Relaxed structures from a DFT study of an O vacancy in a stack of orthorhombic Hf0.5Zr0.5O2 between W(001) electrodes

They can include metastable forms and reference structures, such as a clean host or a free molecule. Learned potentials proposed many of the starting structures, and made any amorphous part.

A periodic cell (Hf30O119W78Zr30), relaxed in HSE06:
257
Lattice="11.3919 0 0 0.3881 11.6729 0 0.2704 -0.4301 26.0584" pbc="T T T"
W 10.857 2.422 0.045
W 10.166 6.914 0.044
W 7.571 8.677 0.006
W 3.923 3.272 0.1
W 8.252 4.196 0.078
W 9.432 11.417 0.064
W 11.23 0.158 1.439
W 8.666 1.985 1.426
W 1.665 2.849 1.449
W 10.513 4.671 1.43
W 2.773 10.008 1.42
W 7.21 10.933 1.439
W 4.182 1.061 1.517
W 6.102 3.755 1.466
W 3.541 5.506 1.505
W 7.955 6.471 1.466
W 0.945 7.35 1.456
W 5.397 8.266 1.5
W 9.783 9.135 1.451
W 2.046 0.606 3.096
W 6.448 1.519 3.058
W 10.87 2.421 3.083
W 3.877 3.309 3.134
W 8.311 4.213 3.116
W 1.306 5.082 3.059
W 5.752 6.008 3.084
W 10.149 6.904 3.116
W 3.174 7.769 3.054
W 7.586 8.693 3.104
W 0.612 9.583 3.099
W 4.992 10.469 3.063
W 9.433 11.382 3.087
W 7.222 10.949 4.529
W 11.259 0.167 4.59
W 4.254 1.054 4.593
W 8.674 1.982 4.586
W 1.693 2.86 4.588
W 6.1 3.765 4.59
W 10.488 4.674 4.609
W 3.52 5.545 4.628
W 7.949 6.473 4.645
W 0.965 7.338 4.613
W 5.38 8.235 4.638
W 9.814 9.14 4.639
W 2.81 10.032 4.587
W 6.492 1.563 6.209
W 10.884 2.429 6.183
W 1.275 5.038 6.205
W 5.736 5.951 6.193
W 3.156 7.788 6.196
W 7.612 8.78 6.231
W 0.663 9.61 6.226
W 5.003 10.439 6.195
W 9.432 11.377 6.176
W 2.062 0.594 6.273
W 3.888 3.333 6.266
W 8.251 4.228 6.272
W 10.146 6.891 6.305
W 7.206 11.024 7.488
W 4.314 1.068 7.582
W 11.101 0.138 7.665
W 8.945 1.989 7.694
W 1.688 2.852 7.653
W 6.024 3.801 7.729
W 10.338 4.635 7.736
W 1.012 7.322 7.674
W 2.933 9.954 7.716
W 3.447 5.582 7.824
W 7.886 6.821 7.817
W 5.388 7.863 7.832
W 10.148 9.132 7.903
O 9.9 1.01 9.332
O 1.922 6.2 9.254
O 4.424 6.855 9.301
O 7.178 11.088 9.39
O 4.403 0.986 9.584
O 0.929 2.472 9.643
Hf 2.369 0.73 9.744
O 6.062 3.39 9.716
O 10.977 4.807 9.737
O 3.179 10.34 9.677
O 9.685 9.699 9.794
Hf 7.731 9.159 9.935
Hf 6.342 1.324 10.235
Hf 1.743 4.339 10.244
Hf 9.106 5.918 10.195
Hf 10.33 2.837 10.306
Hf 5.475 5.264 10.354
Hf 4.268 8.789 10.379
Hf 0.929 7.515 10.543
Hf 11.024 11.123 10.526
O 3.557 4.635 11.275
O 6.072 9.168 11.265
O 1.122 -0.075 11.379
O 10.506 6.911 11.366
O 11.8 9.27 11.43
O 2.63 2.086 11.482
O 7.883 2.222 11.457
O 7.381 5.854 11.491
O 9.391 4.312 11.575
O 2.663 8.133 11.577
O 4.934 6.909 11.693
O 7.441 11.46 11.661
O 10.424 1.353 11.809
O 8.329 8.367 11.839
O 0.477 3.561 11.903
O 1.409 5.925 11.86
O 5.216 1.368 12.057
O 3.982 10.395 12.084
O 5.752 4.126 12.241
O 9.939 10.694 12.258
Zr 0.976 1.678 12.694
Zr 4.127 2.932 12.69
Zr 7.673 3.951 12.742
Zr 6.599 7.587 12.723
Zr 10.121 8.716 12.736
Zr 2.116 9.972 12.699
Zr 8.509 0.688 12.78
Zr 11.007 5.216 12.833
Zr 3.314 6.289 12.784
Zr 5.793 11.036 12.77
O 1.128 -0.048 13.949
O 10.468 6.981 13.916
O 2.623 2.133 14.028
O 3.458 4.623 14.006
O 0.586 9.131 14
O 5.994 9.266 13.951
O 7.971 2.339 14.074
O 9.479 4.51 14.073
O 5.041 6.769 14.14
O 7.117 -0.191 14.153
O 2.587 7.332 14.41
O 9.812 0.641 14.517
O 11.568 2.656 14.46
O 0.826 5.257 14.524
O 7.777 7.577 14.454
O 4.674 0.258 14.56
O 5.271 2.915 14.628
O 7.062 4.986 14.559
O 9.533 9.557 14.577
O 3.236 9.882 14.569
Hf 11.221 10.718 15.198
Hf 2.805 0.196 15.298
Hf 9.704 2.586 15.314
Hf 1.879 3.659 15.31
Hf 5.178 4.893 15.339
Hf 8.716 6.029 15.345
Hf 0.699 7.308 15.256
Hf 4.318 8.34 15.339
Hf 7.625 9.623 15.314
Hf 6.341 1.37 15.396
O 10.341 6.752 16.427
O 0.973 -0.274 16.532
O 2.497 1.878 16.556
O 7.907 2.051 16.648
O 9.357 4.263 16.603
O 3.397 4.38 16.596
O 11.857 8.935 16.649
O 5.864 9.051 16.555
O 7.329 11.24 16.637
O 4.926 6.58 16.698
O 10.072 10.73 16.874
O 10.366 1.623 17.004
O 0.644 3.61 17.009
O 1.395 6.293 16.965
O 3.136 8.338 17.047
O 8.311 8.608 17.008
O 5.163 1.369 17.104
O 5.862 3.963 17.144
O 3.811 10.913 17.052
O 7.657 6.025 17.164
Zr 0.857 1.514 17.744
Zr 11.014 5.219 17.688
Zr 10.131 8.766 17.805
Zr 8.724 0.504 17.913
Zr 4.11 2.899 17.947
Zr 7.729 3.949 17.913
Zr 3.205 6.359 17.869
Zr 6.592 7.625 17.95
Zr 2.122 9.887 17.919
Zr 5.678 11.016 17.903
O 10.496 6.992 18.92
O 1.457 0.027 19.027
O 2.252 2.555 19.043
O 7.048 -0.001 19.14
O 6.159 9.419 19.133
O 9.675 4.415 19.215
O 3.661 4.779 19.156
O 9.439 10.218 19.157
O 8.047 2.333 19.262
O 0.926 5.27 19.326
O 10.237 0.916 19.431
O 5.19 6.973 19.394
O 11.898 9.229 19.418
O 4.572 0.447 19.559
O 2.653 7.356 19.601
O 8.052 7.768 19.584
O 3.437 9.817 19.596
O 5.272 2.959 19.708
O 7.152 4.995 19.672
Hf 0.718 7.177 20.186
Hf 1.893 3.93 20.448
Hf 5.242 5.074 20.428
Hf 8.89 6.111 20.362
Hf 7.821 9.732 20.412
Hf 6.429 1.39 20.469
Hf 2.888 -0.024 20.551
Hf 9.639 2.619 20.626
Hf 10.953 10.804 20.59
Hf 4.355 8.409 20.769
O 11.641 3.088 21.302
O 10.496 6.785 21.446
O 9.716 9.671 21.605
O 1.354 11.198 21.562
O 7.449 11.3 21.612
O 2.508 1.823 21.722
O 3.416 4.41 21.697
O 1.372 5.919 21.716
O 7.984 2.271 21.826
O 6.23 8.939 21.763
O 10.166 0.903 21.933
O 9.466 4.42 21.867
O 5.839 3.834 22.044
O 7.635 6.267 21.997
O 4.826 6.558 21.97
O 5.111 1.089 22.092
O 4.066 10.513 22.071
O 2.878 8.142 22.26
Zr 4.178 2.746 22.602
Zr 0.754 1.204 22.718
Zr 7.581 4.363 22.816
Zr 11.104 5.382 22.861
Zr 5.986 10.932 23.026
Zr 3.02 6.25 23.088
Zr 6.355 7.437 23.423
Zr 8.862 1.211 23.622
Zr 2.775 9.685 23.768
O 1.457 4.964 23.928
O 1.852 0.122 24.036
O 6.916 0.657 24.024
O 7.993 8.436 24.017
O 0.795 9.197 23.994
O 10.915 1.979 24.134
O 10.393 6.728 24.058
Zr 10.062 8.914 24.117
O 5.206 9.314 24.129
O 9.804 11.013 24.106
O 8.496 3.267 24.244
O 6.576 5.467 24.16
O 3.781 3.304 24.352
W 6.411 0.763 25.915
W 1.73 5.011 25.883
W 3.565 7.113 25.941
W 5.156 10.173 25.936
W 2.345 0.022 26.014
W 5.934 5.805 26.004
W 0.889 9.152 26.042

A periodic cell (Hf30O119W78Zr30, net moment 1 μB), relaxed in HSE06:
257
Lattice="11.3919 0 0 0.3881 11.6729 0 0.2704 -0.4301 26.0584" pbc="T T T"
W 10.171 6.911 0.035
W 7.573 8.67 0.001
W 10.853 2.404 0.058
W 3.918 3.273 0.101
W 8.252 4.188 0.068
W 9.438 11.407 0.051
W 11.235 0.153 1.44
W 8.667 1.977 1.425
W 10.518 4.671 1.428
W 9.788 9.128 1.444
W 2.776 10.005 1.421
W 7.217 10.926 1.436
W 4.192 1.064 1.519
W 1.671 2.85 1.455
W 6.106 3.751 1.463
W 3.551 5.505 1.503
W 7.96 6.466 1.463
W 0.955 7.35 1.453
W 5.402 8.264 1.5
W 2.052 0.602 3.096
W 6.453 1.516 3.059
W 10.874 2.417 3.085
W 3.881 3.308 3.134
W 8.315 4.211 3.111
W 1.31 5.081 3.057
W 5.758 6.005 3.082
W 10.153 6.9 3.109
W 3.18 7.767 3.054
W 7.591 8.689 3.101
W 0.617 9.579 3.096
W 4.997 10.466 3.062
W 9.438 11.377 3.083
W 7.228 10.946 4.526
W 11.264 0.163 4.588
W 4.259 1.052 4.592
W 8.679 1.978 4.584
W 1.699 2.858 4.587
W 6.105 3.763 4.587
W 10.492 4.672 4.606
W 3.526 5.544 4.626
W 7.955 6.471 4.642
W 0.971 7.336 4.61
W 5.386 8.233 4.638
W 9.819 9.137 4.637
W 2.815 10.03 4.586
W 6.496 1.559 6.208
W 10.89 2.426 6.18
W 1.277 5.037 6.202
W 5.74 5.95 6.19
W 3.16 7.787 6.195
W 7.618 8.779 6.23
W 0.667 9.607 6.224
W 5.01 10.437 6.194
W 9.437 11.375 6.173
W 2.066 0.592 6.271
W 3.894 3.332 6.263
W 8.254 4.225 6.266
W 10.15 6.889 6.3
W 7.214 11.024 7.489
W 4.318 1.067 7.58
W 1.695 2.858 7.65
W 11.105 0.134 7.663
W 8.955 1.987 7.692
W 6.027 3.798 7.727
W 10.338 4.626 7.733
W 1.015 7.32 7.672
W 2.937 9.956 7.712
W 3.446 5.577 7.822
W 7.891 6.818 7.812
W 5.391 7.857 7.83
W 10.152 9.13 7.902
O 9.909 1.005 9.327
O 1.921 6.204 9.252
O 4.427 6.851 9.297
O 7.183 11.088 9.392
O 4.401 0.989 9.577
O 0.933 2.472 9.629
O 6.069 3.384 9.708
O 10.969 4.802 9.727
O 3.186 10.339 9.669
Hf 2.37 0.728 9.75
O 9.687 9.702 9.783
Hf 7.734 9.154 9.934
Hf 1.743 4.339 10.25
Hf 9.107 5.92 10.206
Hf 6.341 1.315 10.252
Hf 10.329 2.833 10.311
Hf 5.476 5.256 10.359
Hf 4.268 8.784 10.386
Hf 11.025 11.121 10.541
Hf 0.927 7.514 10.551
O 3.561 4.633 11.263
O 6.075 9.155 11.256
O 1.128 -0.081 11.379
O 10.51 6.902 11.37
O 11.794 9.268 11.44
O 2.623 2.091 11.476
O 7.888 2.208 11.451
O 7.375 5.849 11.477
O 9.387 4.307 11.57
O 2.659 8.132 11.575
O 4.932 6.906 11.689
O 7.423 11.455 11.673
O 10.427 1.342 11.805
O 8.336 8.351 11.821
O 0.47 3.558 11.885
O 1.411 5.917 11.851
O 5.205 1.367 12.05
O 3.983 10.377 12.078
O 5.755 4.114 12.228
O 9.922 10.689 12.245
Zr 0.973 1.677 12.7
Zr 4.124 2.934 12.69
Zr 7.676 3.95 12.746
Zr 6.599 7.587 12.722
Zr 2.117 9.971 12.721
Zr 8.503 0.681 12.789
Zr 3.313 6.295 12.787
Zr 10.116 8.713 12.752
Zr 5.775 11.042 12.79
Zr 11.015 5.205 12.854
O 10.475 6.978 13.921
O 5.997 9.267 13.948
O 1.124 -0.044 13.951
O 2.62 2.128 14.024
O 3.463 4.623 13.987
O 0.582 9.133 14.008
O 7.973 2.34 14.069
O 9.476 4.513 14.071
O 5.036 6.779 14.134
O 7.108 -0.184 14.162
O 11.558 2.671 14.436
O 2.584 7.339 14.406
O 7.784 7.578 14.438
O 9.812 0.636 14.516
O 7.061 4.997 14.533
O 0.842 5.262 14.519
O 4.657 0.262 14.568
O 5.268 2.917 14.617
O 9.526 9.56 14.569
O 3.233 9.893 14.572
Hf 11.228 10.719 15.218
Hf 2.778 0.217 15.334
Hf 9.703 2.579 15.322
Hf 1.889 3.649 15.31
Hf 5.18 4.903 15.329
Hf 8.717 6.031 15.345
Hf 0.701 7.302 15.274
Hf 4.311 8.35 15.344
Hf 7.622 9.627 15.316
Hf 6.331 1.372 15.401
O 10.343 6.731 16.43
O 1.352 11.383 16.54
O 2.482 1.902 16.569
O 7.893 2.049 16.642
O 9.351 4.258 16.601
O 3.405 4.399 16.569
O 5.857 9.058 16.556
O 7.32 11.235 16.644
O 4.926 6.592 16.686
O 11.846 8.928 16.651
O 10.052 10.717 16.868
O 10.346 1.634 17.012
O 0.663 3.64 16.98
O 1.39 6.301 16.99
O 3.127 8.352 17.043
O 8.3 8.59 16.99
O 5.164 1.362 17.108
O 5.871 3.972 17.112
O 7.646 6.027 17.144
O 3.804 10.926 17.072
Zr 11.008 5.195 17.713
Zr 0.815 1.599 17.846
Zr 10.117 8.746 17.798
Zr 8.709 0.489 17.903
Zr 4.121 2.912 17.92
Zr 7.725 3.952 17.913
Zr 3.209 6.37 17.867
Zr 6.588 7.619 17.936
Zr 2.1 9.907 17.915
Zr 5.669 11.019 17.917
O 10.486 6.999 18.921
O 1.413 0.029 19.059
O 2.391 2.503 19.067
O 3.659 4.776 19.121
O 7.058 -0.011 19.152
O 9.628 4.466 19.205
O 6.125 9.411 19.151
O 9.426 10.145 19.156
O 8.072 2.352 19.254
O 10.128 0.806 19.45
O 0.905 5.265 19.371
O 5.171 6.968 19.367
O 11.907 9.226 19.422
O 4.592 0.426 19.588
O 2.653 7.355 19.603
O 8.017 7.767 19.576
O 3.424 9.827 19.606
O 5.303 2.961 19.683
O 7.124 5.017 19.656
Hf 0.713 7.193 20.181
Hf 1.84 3.847 20.418
Hf 5.222 5.064 20.401
Hf 8.871 6.122 20.358
Hf 7.815 9.735 20.403
Hf 2.874 -0.008 20.534
Hf 6.454 1.405 20.473
Hf 9.715 2.638 20.554
Hf 10.966 10.783 20.591
Hf 4.377 8.405 20.718
O 10.484 6.775 21.439
O 11.66 3.261 21.602
O 9.718 9.669 21.619
O 1.356 11.186 21.609
O 7.449 11.294 21.622
O 2.484 1.824 21.698
O 3.364 4.408 21.66
O 8.002 2.26 21.809
O 9.421 4.436 21.809
O 1.374 6.034 21.762
O 6.213 8.941 21.767
O 10.215 0.95 21.917
O 5.819 3.85 22.032
O 7.615 6.276 22.002
O 4.821 6.545 21.951
O 5.141 1.132 22.103
O 4.062 10.593 22.106
O 2.934 8.183 22.256
Zr 4.156 2.763 22.57
Zr 0.757 1.221 22.739
Zr 7.579 4.352 22.788
Zr 11.131 5.336 22.796
Zr 5.978 10.949 23.016
Zr 3.019 6.27 23.055
Zr 6.359 7.432 23.401
Zr 8.866 1.214 23.579
Zr 2.78 9.72 23.73
O 1.467 4.976 23.94
O 6.924 0.657 24.031
O 8.001 8.418 24.013
O 0.806 9.195 23.99
O 1.868 0.147 24.058
O 10.393 6.657 24.068
Zr 10.069 8.894 24.097
O 5.212 9.328 24.136
O 9.797 11.002 24.097
O 10.889 1.929 24.171
O 8.5 3.27 24.231
O 6.576 5.46 24.155
O 3.79 3.271 24.344
W 6.425 0.756 25.916
W 1.745 5.011 25.878
W 3.579 7.108 25.948
W 5.16 10.175 25.936
W 2.365 0.026 26.021
W 5.943 5.8 25.993
W 0.894 9.149 26.032

A periodic cell (Hf30O119W78Zr30), relaxed in HSE06:
257
Lattice="11.3919 0 0 0.3881 11.6729 0 0.2704 -0.4301 26.0584" pbc="T T T"
W 10.207 6.934 0.034
W 9.459 11.434 0.048
W 10.857 2.394 0.066
W 3.921 3.289 0.11
W 8.249 4.194 0.061
W 11.253 0.171 1.45
W 8.675 1.984 1.425
W 10.53 4.683 1.425
W 9.794 9.137 1.441
W 2.788 10.021 1.415
W 7.232 10.93 1.43
W 4.218 1.08 1.512
W 1.686 2.869 1.461
W 6.118 3.76 1.463
W 3.572 5.517 1.502
W 7.974 6.472 1.458
W 0.979 7.368 1.455
W 5.413 8.277 1.507
W 2.065 0.61 3.1
W 6.465 1.522 3.063
W 10.884 2.429 3.088
W 3.891 3.318 3.138
W 8.326 4.223 3.114
W 1.319 5.095 3.058
W 5.769 6.013 3.081
W 10.165 6.912 3.102
W 3.19 7.778 3.061
W 7.601 8.695 3.093
W 0.627 9.587 3.099
W 5.01 10.474 3.064
W 9.449 11.381 3.082
W 7.239 10.953 4.522
W 11.275 0.172 4.589
W 4.27 1.062 4.592
W 8.688 1.987 4.582
W 1.709 2.868 4.589
W 6.117 3.771 4.588
W 10.502 4.682 4.605
W 3.534 5.551 4.627
W 7.966 6.478 4.64
W 0.982 7.345 4.611
W 5.395 8.239 4.64
W 9.829 9.144 4.635
W 2.827 10.038 4.584
W 6.505 1.567 6.21
W 10.896 2.433 6.183
W 1.283 5.044 6.202
W 5.75 5.954 6.189
W 3.166 7.795 6.2
W 7.627 8.785 6.226
W 0.675 9.615 6.222
W 5.022 10.443 6.193
W 9.447 11.38 6.169
W 2.075 0.599 6.272
W 3.902 3.338 6.266
W 8.263 4.232 6.27
W 10.157 6.894 6.294
W 7.229 11.029 7.485
W 4.322 1.065 7.577
W 1.7 2.864 7.649
W 11.108 0.137 7.667
W 8.956 1.986 7.685
W 6.033 3.799 7.728
W 10.348 4.642 7.731
W 1.013 7.324 7.673
W 2.938 9.969 7.702
W 3.443 5.58 7.822
W 7.897 6.827 7.812
W 5.396 7.851 7.828
W 10.16 9.131 7.902
O 9.907 0.998 9.326
O 1.913 6.206 9.255
O 4.423 6.853 9.295
O 7.193 11.091 9.386
O 4.391 0.983 9.575
O 0.93 2.469 9.623
Hf 2.36 0.717 9.749
O 6.067 3.38 9.705
O 10.964 4.803 9.732
O 3.178 10.333 9.664
O 9.684 9.694 9.785
Hf 7.729 9.155 9.942
Hf 1.728 4.34 10.243
Hf 9.095 5.914 10.21
Hf 6.33 1.307 10.252
Hf 10.325 2.825 10.309
Hf 5.46 5.249 10.358
Hf 4.248 8.776 10.389
Hf 11.013 11.112 10.547
Hf 0.906 7.506 10.558
O 6.058 9.146 11.246
O 3.544 4.627 11.256
O 1.115 -0.094 11.379
O 7.876 2.192 11.443
O 10.492 6.893 11.387
O 2.61 2.071 11.476
O 7.36 5.837 11.47
O 11.774 9.255 11.457
O 9.374 4.293 11.562
O 2.639 8.121 11.575
O 4.915 6.897 11.688
O 7.403 11.441 11.667
O 10.41 1.329 11.807
O 8.321 8.347 11.833
O 0.459 3.545 11.882
O 1.393 5.907 11.855
O 5.192 1.357 12.051
O 3.957 10.359 12.079
O 5.735 4.101 12.219
O 9.904 10.673 12.252
Zr 0.958 1.661 12.699
Zr 4.102 2.924 12.684
Zr 7.657 3.938 12.732
Zr 6.582 7.576 12.727
Zr 2.091 9.957 12.739
Zr 8.482 0.662 12.786
Zr 3.294 6.284 12.787
Zr 10.1 8.703 12.776
Zr 5.747 11.029 12.785
Zr 11.01 5.186 12.862
O 10.438 6.954 13.945
O 5.973 9.251 13.93
O 1.084 -0.056 13.955
O 2.6 2.107 14.023
O 3.439 4.607 13.974
O 0.551 9.118 14.029
O 7.081 -0.204 14.143
O 7.943 2.323 14.056
O 9.459 4.485 14.057
O 5.01 6.768 14.126
O 11.534 2.663 14.428
O 2.552 7.32 14.412
O 9.771 0.612 14.544
O 7.049 4.989 14.51
O 0.815 5.246 14.538
O 7.762 7.565 14.452
O 4.627 0.245 14.57
O 5.244 2.906 14.603
O 9.502 9.549 14.6
O 3.204 9.882 14.574
Hf 2.729 0.222 15.344
Hf 9.681 2.577 15.302
Hf 1.869 3.62 15.322
Hf 5.165 4.891 15.311
Hf 8.728 6.009 15.331
Hf 0.671 7.282 15.305
Hf 4.272 8.335 15.336
Hf 7.588 9.611 15.312
Hf 11.197 10.699 15.26
Hf 6.309 1.357 15.367
O 3.392 4.391 16.546
O 10.322 6.704 16.46
O 5.83 9.046 16.522
O 1.335 11.337 16.536
O 2.437 1.891 16.572
O 7.864 2.057 16.626
O 9.345 4.246 16.593
O 7.3 11.239 16.612
O 4.902 6.578 16.665
O 11.803 8.907 16.659
O 10.33 1.655 16.995
O 0.681 3.644 17.016
O 1.368 6.295 17.04
O 8.258 8.608 17.023
O 10.038 10.703 16.965
O 5.151 1.352 17.083
O 5.857 3.969 17.092
O 7.626 6.011 17.113
O 3.108 8.336 17.052
O 3.774 10.93 17.079
Zr 11.01 5.168 17.765
Zr 10.08 8.728 17.842
Zr 8.685 0.547 17.876
Zr 4.102 2.897 17.886
Zr 7.707 3.943 17.905
Zr 3.2 6.354 17.887
Zr 6.546 7.565 17.875
Zr 2.061 9.889 17.908
Zr 5.631 11.039 17.863
Zr 0.739 1.622 17.958
O 10.44 6.997 18.953
O 7.068 -0.075 19.122
O 1.322 -0.022 19.098
O 2.484 2.348 19.074
O 3.604 4.709 19.091
O 6.004 9.38 19.091
O 8.097 2.333 19.236
O 9.579 4.472 19.175
O 5.112 6.915 19.297
O 10.105 0.759 19.395
O 0.561 9.196 19.378
O 9.452 9.948 19.394
O 0.864 5.273 19.495
O 4.634 0.366 19.591
O 7.082 4.998 19.636
O 2.64 7.314 19.649
O 7.9 7.726 19.563
O 3.38 9.822 19.632
O 5.314 2.925 19.662
Hf 0.67 7.229 20.23
Hf 8.835 6.101 20.337
Hf 7.611 9.711 20.258
Hf 9.875 2.646 20.443
Hf 1.761 3.696 20.35
Hf 5.175 5.03 20.366
Hf 2.871 0.013 20.504
Hf 6.498 1.399 20.463
Hf 11.102 10.758 20.602
Hf 4.348 8.358 20.66
O 10.42 6.715 21.43
O 3.268 4.424 21.649
O 7.526 11.214 21.611
O 2.482 1.832 21.669
O 6.185 8.928 21.713
O 1.446 11.202 21.663
O 7.948 2.225 21.835
O 11.705 3.35 21.784
O 9.408 4.396 21.764
O 10.273 0.981 21.871
O 4.825 6.516 21.904
O 10.354 9.568 21.921
O 5.787 3.884 22.003
O 1.313 6.343 21.954
O 7.621 6.261 22
O 5.21 1.171 22.085
O 4.091 10.723 22.148
O 3.067 8.248 22.292
Zr 4.147 2.779 22.517
Zr 7.583 4.305 22.74
Zr 0.773 1.26 22.751
Zr 11.135 5.339 22.798
Zr 3.036 6.28 23.029
Zr 6.017 10.971 23.002
Zr 6.408 7.417 23.356
Zr 8.867 1.239 23.521
Zr 2.863 9.796 23.711
O 6.935 0.662 24.032
O 1.495 4.96 23.955
O 8.053 8.417 23.993
Zr 10.184 8.941 23.971
O 0.91 9.206 24.032
O 1.894 0.2 24.095
O 6.574 5.442 24.129
O 10.379 6.663 24.087
O 5.261 9.359 24.124
O 9.745 11.012 24.105
O 10.866 1.89 24.186
O 8.499 3.273 24.224
O 3.861 3.193 24.325
W 6.472 0.756 25.924
W 1.752 5.015 25.869
W 5.193 10.177 25.94
W 2.397 0.073 26.038
W 5.978 5.816 25.96
W 3.613 7.099 25.966
W 7.814 8.21 26.034
W 0.887 9.177 26.049
